Relaxed surfaces of AgRh2O4 (P2/m)

Miller indices refer to the conventional cell with roughly a = 5.3 Å, b = 3.1 Å, c = 6.5 Å, beta = 105.9°. A slab's termination, or an adsorbate's site, needn't be the most stable one. Unless it was free, the lattice is the bulk crystal's, which may come from another functional.

A (001) slab (4 Ag, 16 O and 8 Rh atoms), relaxed in RPBE with the first 18 atoms held:
28
Lattice="6.268 0 0 3.134 5.4287 0 0 0 24.9118" pbc="T T F"
O 3.134 1.634 6.04
O 6.268 1.634 6.04
O 4.701 4.356 6.115
O 7.835 4.356 6.115
Rh 1.567 0.752 6.968
Rh 4.701 0.752 6.968
Rh 3.134 3.427 6.98
Rh 6.268 3.427 6.98
O 1.567 2.532 7.93
O 4.701 2.532 7.93
O 3.134 5.264 7.993
O 6.268 5.264 7.993
Ag 3.134 5.206 10.132
Ag 6.268 5.206 10.132
O 3.134 5.122 12.28
O 6.268 5.122 12.28
O 1.567 2.429 12.394
O 4.701 2.429 12.394
Rh 3.134 1.513 13.308
Rh 6.268 1.513 13.308
Rh 4.701 4.229 13.305
Rh 7.835 4.229 13.305
O 1.567 0.605 14.239
O 4.701 0.605 14.239
O 3.134 3.328 14.296
O 6.268 3.328 14.296
Ag 3.134 3.37 16.584
Ag 6.268 3.37 16.584

A (001) slab with O added as an adsorbate (4 Ag, 17 O and 8 Rh atoms), relaxed in RPBE with the first 18 atoms held:
29
Lattice="6.268 0 0 3.134 5.4287 0 0 0 24.9118" pbc="T T F"
O 3.134 1.634 6.04
O 6.268 1.634 6.04
O 4.701 4.356 6.115
O 7.835 4.356 6.115
Rh 1.567 0.752 6.968
Rh 4.701 0.752 6.968
Rh 3.134 3.427 6.98
Rh 6.268 3.427 6.98
O 1.567 2.532 7.93
O 4.701 2.532 7.93
O 3.134 5.264 7.993
O 6.268 5.264 7.993
Ag 3.134 5.206 10.132
Ag 6.268 5.206 10.132
O 3.134 5.122 12.28
O 6.268 5.122 12.28
O 1.567 2.429 12.394
O 4.701 2.429 12.394
Rh 3.132 1.515 13.303
Rh 6.27 1.515 13.303
Rh 4.701 4.221 13.305
Rh 7.835 4.227 13.299
O 1.567 0.591 14.199
O 4.701 0.598 14.202
O 3.109 3.334 14.309
O 6.293 3.334 14.309
Ag 3.324 3.302 16.528
Ag 6.075 3.305 16.527
O 4.701 3.28 18.05

A (001) slab with Cl added as an adsorbate (4 Ag, 1 Cl, 16 O and 8 Rh atoms), relaxed in RPBE with the first 18 atoms held:
29
Lattice="6.268 0 0 3.134 5.4287 0 0 0 24.9118" pbc="T T F"
O 3.134 1.634 6.04
O 6.268 1.634 6.04
O 4.701 4.356 6.115
O 7.835 4.356 6.115
Rh 1.567 0.752 6.968
Rh 4.701 0.752 6.968
Rh 3.134 3.427 6.98
Rh 6.268 3.427 6.98
O 1.567 2.532 7.93
O 4.701 2.532 7.93
O 3.134 5.264 7.993
O 6.268 5.264 7.993
Ag 3.134 5.206 10.132
Ag 6.268 5.206 10.132
O 3.134 5.122 12.28
O 6.268 5.122 12.28
O 1.567 2.429 12.394
O 4.701 2.429 12.394
Rh 3.132 1.512 13.296
Rh 6.27 1.512 13.296
Rh 4.701 4.225 13.3
Rh 7.835 4.228 13.293
O 1.567 0.595 14.213
O 4.701 0.596 14.209
O 3.111 3.33 14.309
O 6.291 3.33 14.309
Ag 3.278 3.197 16.485
Ag 6.123 3.197 16.484
Cl 4.701 3.07 18.457

A (001) slab with Cl added as an adsorbate (4 Ag, 1 Cl, 16 O and 8 Rh atoms), relaxed in RPBE with the first 18 atoms held:
29
Lattice="6.268 0 0 3.134 5.4287 0 0 0 24.9118" pbc="T T F"
O 3.134 1.634 6.04
O 6.268 1.634 6.04
O 4.701 4.356 6.115
O 7.835 4.356 6.115
Rh 1.567 0.752 6.968
Rh 4.701 0.752 6.968
Rh 3.134 3.427 6.98
Rh 6.268 3.427 6.98
O 1.567 2.532 7.93
O 4.701 2.532 7.93
O 3.134 5.264 7.993
O 6.268 5.264 7.993
Ag 3.134 5.206 10.132
Ag 6.268 5.206 10.132
O 3.134 5.122 12.28
O 6.268 5.122 12.28
O 1.567 2.429 12.394
O 4.701 2.429 12.394
Rh 3.134 1.508 13.291
Rh 6.268 1.515 13.304
Rh 4.705 4.226 13.296
Rh 7.831 4.226 13.296
O 1.568 0.595 14.211
O 4.7 0.595 14.211
O 3.134 3.329 14.29
O 6.268 3.334 14.325
Ag 3.134 3.309 16.396
Ag 6.268 3.305 16.628
Cl 3.134 3.317 18.67

A (001) slab (4 Ag, 16 O and 8 Rh atoms), relaxed in RPBE with the first 18 atoms held:
28
Lattice="6.268 0 0 3.134 5.4287 0 0 0 24.9118" pbc="T T F"
O 3.134 1.634 6.04
O 6.268 1.634 6.04
O 4.701 4.356 6.115
O 7.835 4.356 6.115
Rh 1.567 0.752 6.968
Rh 4.701 0.752 6.968
Rh 3.134 3.427 6.98
Rh 6.268 3.427 6.98
O 1.567 2.532 7.93
O 4.701 2.532 7.93
O 3.134 5.264 7.993
O 6.268 5.264 7.993
Ag 3.134 5.206 10.132
Ag 6.268 5.206 10.132
O 3.134 5.122 12.28
O 6.268 5.122 12.28
O 1.567 2.429 12.394
O 4.701 2.429 12.394
Rh 3.133 1.514 13.309
Rh 6.269 1.514 13.309
Rh 4.701 4.226 13.302
Rh 7.835 4.23 13.308
O 1.567 0.601 14.236
O 4.701 0.608 14.237
O 3.138 3.328 14.298
O 6.264 3.328 14.298
Ag 3.258 3.397 16.592
Ag 6.144 3.397 16.592
